Relaxed structures: amorphous Si92Ba8 oxynitride with 34% N

A learned potential made each cell by melting and quenching, and DFT then relaxed it at 0 K.

A cell of the glass, with its volume free (Ba3N22O42Si36), relaxed in r2SCAN+rVV10:
103
Lattice="11.2397 0 0 0 11.2397 0 0 0 11.2397" pbc="T T T"
O 7.674 4.296 0.14
Si 6.747 5.606 0.112
Si 9.504 0.47 0.406
Si 11.233 8.306 0.362
O 2.292 1.632 0.515
O 3.42 8.363 0.523
O 11.121 0.545 0.584
N 10.265 4.335 0.731
Si 3.081 3.151 0.814
N 1.916 4.418 0.871
N 8.641 1.829 1.04
Si 8.743 3.532 1.114
Si 1.033 1.091 1.545
O 6.329 6.133 1.561
N 5.823 8.89 1.616
Si 0.42 4.124 1.702
N 8.828 10.686 1.747
O 8.285 7.928 1.758
Si 4.125 8.644 1.94
O 10.755 8.662 1.873
O 4.076 2.83 2.037
N 6.126 0.778 2.207
Si 6.766 7.561 2.184
Si 7.886 0.834 2.303
N 0.487 2.502 2.32
Si 9.257 9.079 2.408
O 8.336 3.963 2.624
N 4.002 10.196 2.578
O 1.658 0.161 2.659
Si 5.729 10.356 2.667
Si 5.053 1.899 3.016
O 3.857 7.455 2.988
N 0.435 4.735 3.324
Si 2.931 10.941 3.632
O 8.233 1.593 3.735
Si 0.689 3.082 3.9
N 5.995 3.061 3.931
Si 7.715 3.147 3.879
N 6.493 7.355 3.85
N 3.979 1.063 4.149
O 4.383 5.329 4.115
N 9.019 8.726 4.098
N 6.642 10.176 4.053
Si 4.811 6.951 4.259
O 2.174 2.918 4.446
Si 0.546 5.864 4.531
N 0.275 7.434 4.643
Si 7.31 8.726 4.57
Si 5.097 4.149 4.947
O 2.359 10.188 4.864
O 11.015 2.762 5.187
O 8.252 3.874 5.182
Si 9.967 7.759 5.166
Si 3.152 1.999 5.342
O 9.142 6.323 5.609
N 4.487 7.635 5.724
O 4.216 3.116 5.879
O 0.886 5.059 5.889
O 5.983 5.007 5.98
Ba 6.255 0.262 6.311
Si 8.711 4.934 6.318
N 7.265 8.596 6.281
O 2.431 1.15 6.521
Si 0.165 3.704 6.505
O 9.997 8.565 6.613
Ba 2.137 8.699 6.71
Si 5.623 8.114 6.835
N 9.962 4.146 7.175
Si 8.581 8.988 7.299
O 1.177 3.046 7.54
Si 6.099 5.236 7.577
O 5.184 9.485 7.579
O 8.606 10.577 7.673
Si 1.298 1.413 7.764
N 7.688 4.635 7.766
N 11.085 0.652 7.882
O 5.917 6.826 7.906
O 8.493 1.809 7.992
Si 8.832 3.394 8.218
O 4.934 4.343 8.294
Si 9.543 0.517 8.422
O 8.373 8.172 8.675
O 2.228 1.22 9.086
O 2.857 8.503 9.241
O 9.512 3.356 9.691
O 9.654 5.968 9.682
Si 4.277 4.496 9.756
O 0.616 4.687 9.809
O 3.031 5.545 9.832
Si 8.847 7.325 9.944
Ba 5.386 9.221 10.034
O 9.252 0.21 10.055
Si 3.316 1.384 10.226
Si 10.323 4.627 10.271
O 4.378 0.264 10.377
N 3.808 3.045 10.505
O 5.39 5.264 10.617
O 7.438 6.888 10.618
Si 1.691 5.488 10.732
Si 2.214 8.373 10.659
O 9.847 8.29 10.759
N 1.133 7.044 11.15
O 1.046 9.46 11.089

A cell of the glass, with its volume free (Ba3N22O42Si36), relaxed in r2SCAN+rVV10:
103
Lattice="11.1059 0 0 0 11.1059 0 0 0 11.1059" pbc="T T T"
O 7.47 9.467 0.049
O 7.006 4.609 0.09
Si 6.318 8.325 0.093
N 2.357 2.37 0.4
Si 3.436 8.489 0.514
O 4.961 9.08 0.604
Si 0.853 1.549 0.724
Si 6.617 3.133 0.669
Si 7.918 5.854 0.759
O 3.064 6.992 1.026
N 1.453 4.791 1.05
N 6.625 7.029 1.126
O 8.05 2.598 1.18
O 0.338 7.253 1.325
O 2.498 9.451 1.371
N 10.771 2.565 1.485
O 0.994 0.309 1.716
Si 3.632 2.218 1.686
N 5.238 3.015 1.708
Si 1.677 6.42 1.653
Si 9.195 1.974 2.118
Si 0.437 3.908 2.099
N 9.033 0.312 2.2
N 3.664 0.683 2.238
O 8.311 5.326 2.282
Si 2.369 10.78 2.307
O 4.754 5.554 2.572
Si 5.756 6.808 2.601
Si 7.787 10.586 2.691
O 3.085 3.353 2.791
O 6.151 10.84 2.818
O 5.036 8.239 2.98
Si 4.6 4.023 3.099
O 1.913 6.258 3.256
O 7.626 9.2 3.549
N 8.987 2.685 3.628
Si 5.955 9.383 3.648
N 0.064 4.358 3.67
Si 8.266 6.09 3.749
O 9.36 7.297 3.688
O 6.746 6.646 3.868
O 2.127 10.459 3.901
O 0.108 8.8 4.305
Si 1.183 5.43 4.452
Si 9.658 3.972 4.568
N 4.794 3.815 4.756
Si 10.325 7.597 4.937
O 10.058 0.604 5.048
Si 8.95 1.776 5.027
Si 1.393 9.482 4.972
N 8.694 5.195 5.062
O 5.361 9.611 5.12
Ba 4.14 1.144 5.184
O 0.305 6.447 5.329
O 2.177 4.554 5.373
O 2.574 8.463 5.398
O 7.48 1.249 5.531
Si 3.789 4.653 5.79
O 9.651 2.974 5.948
O 3.937 6.278 5.906
N 0.755 10.265 6.326
O 9.603 7.998 6.359
Si 10.341 11.053 6.502
Si 3.158 7.533 6.58
Si 5.691 9.279 6.722
O 7.048 8.351 6.786
N 8.748 10.505 6.917
Si 7.355 0.45 6.993
Si 8.534 8.852 7.235
O 3.89 4.056 7.363
N 4.402 8.408 7.418
N 5.922 10.803 7.379
O 2.768 0.671 7.601
Si 1.364 11.035 7.736
Ba 8.528 4.85 7.808
N 1.995 7.191 7.792
N 10.957 0.813 7.875
O 10.809 5.336 7.881
O 7.432 1.715 8.05
Si 0.892 6.017 8.625
Si 3.612 4.721 8.833
O 8.7 8.699 8.847
O 4.491 6.075 8.877
O 1.404 9.885 8.914
Si 4.532 7.691 8.972
Si 1.727 8.301 9.118
N 1.964 4.821 9.348
Si 10.24 1.165 9.356
O 9.294 2.552 9.523
Ba 4.304 0.336 9.568
Si 7.903 1.623 9.613
O 5.986 7.99 9.635
N 0.536 7.284 9.783
N 8.863 0.201 9.866
N 3.275 8.422 9.922
O 3.959 3.87 10.223
Si 8.816 9.623 10.211
O 0.363 1.108 10.372
O 6.545 2.069 10.436
Si 2.34 3.99 10.819
N 9.165 6.398 10.946
O 10.071 9.036 11.032
Si 10.481 7.412 11.066

A cell of the glass, with its volume free (Ba3N20O41Si34), relaxed in r2SCAN+rVV10:
98
Lattice="11.2061 0 0 0 11.2061 0 0 0 11.2061" pbc="T T T"
Si 2.816 9.608 0.283
N 7.748 4.877 0.626
N 9.492 7.398 0.6
O 9.665 10.028 0.569
Si 1.898 1.194 1.022
O 3.799 8.596 0.995
Si 8.312 6.298 1.115
Si 2.84 3.881 1.247
O 2.423 10.845 1.209
Si 7.207 0.847 1.405
O 7.181 2.453 1.45
N 4.178 4.981 1.45
N 3.106 2.239 1.652
O 5.768 0.249 1.839
O 0.519 1.37 1.853
Si 7.439 3.957 2.036
O 1.503 4.432 1.955
Si 8.883 9.942 1.996
O 7.463 9.122 2.093
O 8.462 0.281 2.296
Si 9.924 7.42 2.433
N 5.601 7.092 2.524
Si 4.221 8.094 2.487
O 10.914 6.165 2.65
N 8.343 6.757 2.764
Si 5.014 5.498 2.871
O 6.288 4.528 2.992
N 10.067 9.06 2.968
O 8.659 3.961 3.07
O 2.953 7.296 3.096
Si 0.561 4.819 3.191
Si 7.049 7.85 3.163
Si 3.368 1.926 3.316
O 4.687 9.388 3.285
Si 5.209 10.898 3.271
Si 0.422 1.77 3.442
O 3.851 0.442 3.645
N 10.949 3.329 3.696
O 4.531 2.881 3.842
O 1.926 2.09 3.991
N 11.063 0.417 4.266
O 6.414 11.049 4.311
Si 9.459 3.687 4.439
N 4.164 5.403 4.419
Si 10.32 10.042 4.384
N 1.344 5.473 4.54
Si 2.765 6.498 4.569
N 7.027 8.314 4.756
O 8.829 10.296 4.985
Si 4.503 3.842 5.165
Si 7.257 9.918 5.163
O 8.476 2.789 5.356
O 9.962 4.965 5.398
N 0.233 9.573 5.586
O 6.018 3.805 5.777
N 2.515 7.624 5.773
Si 0.47 0.097 5.88
Si 0.285 5.461 5.894
O 1.962 0.537 6.24
N 3.37 3.119 6.206
Si 1.031 8.218 6.289
O 11.11 6.979 6.387
Si 7.317 3.11 6.489
Ba 7.867 6.604 6.692
O 6.741 10.248 6.681
O 10.458 0.717 6.775
Si 3.122 1.505 6.954
O 0.979 4.566 7.054
N 4.413 0.492 7.186
O 6.942 1.704 7.246
Si 6.023 0.347 7.441
Si 2.424 3.864 7.44
O 7.864 4.169 7.551
Ba 4.043 8.88 7.654
O 1.315 8.772 7.795
O 5.595 6.63 7.863
O 3.373 5.08 7.987
N 2.224 2.348 8.226
Si 10.306 0.786 8.399
Si 4.671 5.706 8.742
O 8.859 0.163 8.834
N 0.543 11.198 8.928
O 6.283 10.931 8.981
N 10.645 2.268 9.128
Si 0.937 9.584 9.16
Si 1.035 1.687 9.276
O 10.813 8.761 9.745
Si 7.696 10.705 9.727
Ba 8.206 3.096 9.794
O 5.284 4.549 9.821
O 8.131 9.127 9.981
N 2.366 9.355 10.002
O 4.014 6.526 10.08
O 1.727 1.61 10.729
Si 9.569 8.77 10.75
O 2.814 4.177 10.845
Si 4.168 5.133 10.941
O 7.513 0.424 11.069

A cell of the glass, with its volume free (Ba3N22O42Si36), relaxed in r2SCAN+rVV10:
103
Lattice="11.3624 0 0 0 11.3624 0 0 0 11.3624" pbc="T T T"
O 2.927 0.803 0.303
N 2.584 3.705 0.295
N 2.876 9.335 0.31
Si 3.668 2.283 0.536
Si 1.94 10.885 0.498
Si 0.867 3.661 0.639
O 5.233 10.52 0.552
O 7.219 8.684 0.772
Si 2.408 7.678 0.88
O 5.837 6.3 1.022
Si 8.007 0.366 1.169
O 9.635 0.457 1.188
N 0.468 2.259 1.337
Si 6.871 5.058 1.299
O 7.165 1.724 1.358
Ba 9.978 8.732 1.491
Si 6.192 9.711 1.619
O 0.57 4.865 1.724
O 8.296 5.677 1.806
N 1.011 7.653 1.843
Si 11.04 0.994 1.944
N 0.87 10.963 1.889
N 4.428 2.394 2.003
N 3.431 6.935 2.096
Si 5.086 7.07 2.232
Si 6.029 2.436 2.399
O 5.269 8.715 2.443
N 7.364 10.653 2.378
O 6.521 4.007 2.469
Si 0.471 6.23 2.553
O 10.301 6.444 3.09
Si 9.011 5.463 3.269
Si 1.748 10.643 3.334
O 9.518 3.943 3.497
O 5.837 6.486 3.512
Si 2.49 7.417 3.521
N 10.555 1.272 3.604
Ba 2.506 2.92 3.644
N 2.538 9.137 3.607
N 3.165 0.231 3.678
N 9.691 9.997 3.811
O 6.299 1.898 3.91
O 1.438 6.16 3.875
Si 8.055 10.112 3.912
Si 3.81 10.156 4.136
Si 9.912 2.642 4.384
O 8.121 6.037 4.509
N 7.287 8.697 4.545
Si 10.57 11.156 4.549
Si 6.848 7.067 4.645
O 0.789 10.817 4.623
O 3.391 7.176 4.896
Si 7.11 1.447 5.237
O 8.622 2.146 5.206
N 7.359 11.103 5.165
N 4.822 9.57 5.289
O 11.115 3.127 5.407
Si 6.503 9.727 5.757
Si 4.339 8.002 5.876
N 5.773 7.057 5.993
O 10.45 11.334 6.213
O 2.037 3.758 6.487
N 6.494 1.728 6.737
Si 0.582 3.035 6.779
O 6.345 4.543 6.875
Si 5.629 5.937 7.237
O 1.877 10.517 7.154
Si 0.425 11.3 7.19
O 0.83 1.506 7.283
O 3.628 8.415 7.312
O 4.011 5.612 7.359
N 6.686 9.467 7.364
Si 5.923 3.058 7.478
O 4.272 3.065 7.615
Si 3.162 4.237 7.63
O 11.159 3.802 7.963
Ba 8.226 0.164 8.054
Si 2.789 9.543 8.092
O 6.251 6.789 8.495
O 11.011 10.573 8.472
Si 6.557 8.399 8.605
O 0.256 6.205 8.939
O 1.569 8.709 8.894
O 6.491 3.196 9.01
N 2.242 4.451 9.034
Si 0.544 4.61 9.149
O 3.574 10.331 9.277
O 8.021 8.707 9.48
Si 0.328 9.719 9.703
Si 0.938 7.321 9.886
N 5.666 9.027 9.987
O 4.596 4.915 10.197
Si 5.697 3.686 10.32
Si 2.988 4.968 10.516
N 11.16 8.388 10.516
O 0.081 4.13 10.618
O 0.94 10.933 10.562
O 4.813 2.389 10.725
Si 7.196 9.402 10.685
Si 4.304 9.777 10.692
N 2.271 6.622 10.802
O 7.775 10.943 11.023
O 6.889 4.233 11.274

A cell of the glass, with its volume free (Ba3N22O42Si36), relaxed in r2SCAN+rVV10:
103
Lattice="11.3515 0 0 0 11.3515 0 0 0 11.3515" pbc="T T T"
N 2.289 6.972 -0.001
O 8.743 7.956 0.242
N 4.108 2.693 0.27
N 3.772 8.854 0.446
O 8.839 3.663 0.518
Si 10.177 7.767 0.873
N 11.061 6.26 1.049
Si 5.04 9.879 0.989
Ba 0.808 2.601 1.069
N 6.951 5.679 1.085
O 2.921 0.575 1.245
N 6.427 9.014 1.21
O 6.493 2.914 1.348
Si 7.563 4.198 1.447
Si 2.789 7.843 1.444
Si 4.918 3.07 1.757
O 1.604 8.719 2.1
O 10.305 8.615 2.241
N 1.788 4.804 2.38
O 4.604 10.503 2.5
O 0.39 0.778 2.578
N 4.771 4.593 2.557
Si 0.322 5.602 2.593
O 3.514 6.958 2.564
Si 3.561 0.422 2.741
N 4.397 1.911 2.998
Si 3.256 5.365 2.991
N 7.761 4.32 3.144
Si 0.357 8.464 3.122
O 10.504 4.576 3.155
O 0.388 6.91 3.606
Si 6.182 4.848 3.652
Ba 6.909 9.629 3.746
Si 0.842 0.05 3.912
O 2.513 0.112 3.928
O 9.444 2.319 3.855
Si 9.206 3.932 3.906
N 0.385 9.699 4.239
O 9.156 10.894 4.221
Si 5.125 2.238 4.51
O 6.39 6.23 4.52
O 6.445 1.24 4.571
O 3.318 5.358 4.628
Si 9.6 1.055 4.821
O 5.71 3.737 4.777
Si 10.453 10.246 5.221
N 11.164 0.53 5.278
O 9.088 4.304 5.484
O 9.407 6.897 5.838
O 4.253 2.001 5.866
Si 6.965 1.101 6.129
O 8.584 1.126 6.127
Si 6.4 6.731 6.1
O 7.197 8.219 6.063
Si 3.523 5.68 6.177
Si 8.948 5.497 6.536
O 4.164 9.255 6.548
N 9.751 9.517 6.512
O 6.173 11.054 6.522
N 4.833 6.723 6.64
Si 8.797 8.201 6.64
O 2.455 6.85 6.674
N 6.494 2.428 7.076
N 3.619 4.224 7.104
Si 4.799 2.915 7.172
N 7.386 5.853 7.217
Si 3.665 7.845 7.276
Si 4.904 10.433 7.383
O 3.809 0.175 7.806
O 0.916 4.309 7.824
O 9.908 5.261 7.793
O 2.17 2.093 7.901
Si 2.355 3.669 8.122
O 8.686 7.86 8.286
O 1.151 10.997 8.445
Si 2.394 0.596 8.509
Si 6.675 2.269 8.767
Si 11.107 4.878 8.759
Si 7.673 6.651 8.817
O 5.574 9.888 8.752
N 3.372 8.144 8.862
N 5.045 2.816 8.958
Ba 10.352 10.063 9.062
O 6.869 0.72 9.167
O 8.014 2.826 9.462
O 0.356 6.103 9.603
O 2.756 4.002 9.688
O 10.438 3.837 9.845
N 8.017 5.381 9.889
Si 6.259 10.797 9.905
N 6.591 7.372 10.048
O 2.764 0.915 10.088
Si 4.287 3.704 10.214
Si 8.84 3.965 10.256
Si 3.303 7.989 10.412
O 7.567 9.931 10.366
O 5.137 5.056 10.468
Si 6.565 5.823 10.866
Si 0.652 6.771 11.033
O 11.198 8.25 10.978
Si 7.265 8.514 11.21
N 5.152 11.217 11.187
Si 3.826 0.993 11.277

A cell of the glass, with its volume free (Ba3N20O39Si33), relaxed in r2SCAN+rVV10:
95
Lattice="10.5991 0 0 0 10.5991 0 0 0 10.5991" pbc="T T T"
N 8.482 1.829 0.08
O 0.166 10.536 0.07
Si 1.756 0.361 0.243
Si 7.125 0.742 0.221
Si 5.421 4.494 0.2
N 7.123 4.499 0.425
Ba 0.848 7.598 0.581
O 0.828 3.703 0.68
O 2.578 9.63 0.71
O 7.583 9.868 0.788
N 3.827 7.46 1.001
Si 8.251 8.397 0.957
O 7.273 7.146 1.256
O 6.296 1.423 1.438
O 1.917 1.271 1.561
N 5.219 5.189 1.74
O 2.406 5.628 1.705
Si 6.956 5.578 1.764
Si 3.659 8.969 1.754
Si 1.525 4.296 1.943
O 5.039 9.766 1.948
Si 3.911 6.146 2.098
O 9.456 8.325 2.139
Si 5.559 0.569 2.591
O 2.664 3.425 2.657
Si 2.701 1.842 2.852
O 0.301 4.71 2.928
O 4.223 1.373 2.963
O 7.572 5.22 3.167
O 2.897 8.813 3.206
O 6.747 0.508 3.696
O 4.122 6.636 3.661
Ba 8.28 2.909 3.846
Si 9.397 8.137 3.891
O 1.625 6.736 4.029
O 1.924 1.556 4.238
Si 0.448 5.662 4.249
O 9.684 6.544 4.227
Si 2.955 7.602 4.338
N 7.928 8.632 4.322
O 0.043 8.793 4.798
Si 6.966 9.862 4.838
N 5.448 9.265 5.132
O 3.56 3.756 5.421
Ba 6.618 6.496 5.359
N 0.694 4.621 5.558
Si 2.672 1.263 5.664
N 4.417 1.37 5.75
O 2.79 10.223 5.69
N 6.444 3.532 5.845
O 3.123 7.742 5.944
Si 4.485 10.271 5.983
O 7.612 0.157 6.103
Si 4.897 2.964 6.128
O 10.259 0.249 6.244
Si 2.14 3.95 6.293
Si 0.005 9.252 6.37
O 8.802 2.37 6.657
N 8.583 5.039 6.75
Si 8.872 0.78 6.919
N 1.957 2.244 6.88
Si 10.226 5.104 6.917
Si 7.7 3.62 7.009
O 9.386 8.536 7.243
O 0.425 6.541 7.341
O 1.317 9.107 7.323
Si 2.894 8.638 7.362
N 2.772 5.079 7.452
N 4.292 9.658 7.616
N 4.63 3.031 7.86
O 0.339 4.117 7.976
O 7.01 8.942 8.224
Si 1.735 6.179 8.255
N 8.982 0.157 8.571
Si 1.806 2.027 8.583
N 7.205 3.17 8.648
Si 3.699 4.257 8.619
Si 8.592 9.075 8.557
N 2.79 7.505 8.725
Si 5.589 9.616 8.733
Si 5.712 2.32 8.968
N 0.293 2.183 9.327
O 2.49 3.349 9.349
N 6.016 0.612 9.42
O 2.442 0.731 9.398
Si 0.416 3.98 9.672
N 4.485 5.453 9.664
O 1.178 5.591 9.693
O 5.158 8.395 9.73
Si 9.789 1.048 9.816
Si 4.088 7.178 9.878
O 9.439 4.395 9.956
O 8.951 8.28 10.013
Si 8.124 3.499 10.081
O 5.035 2.977 10.351
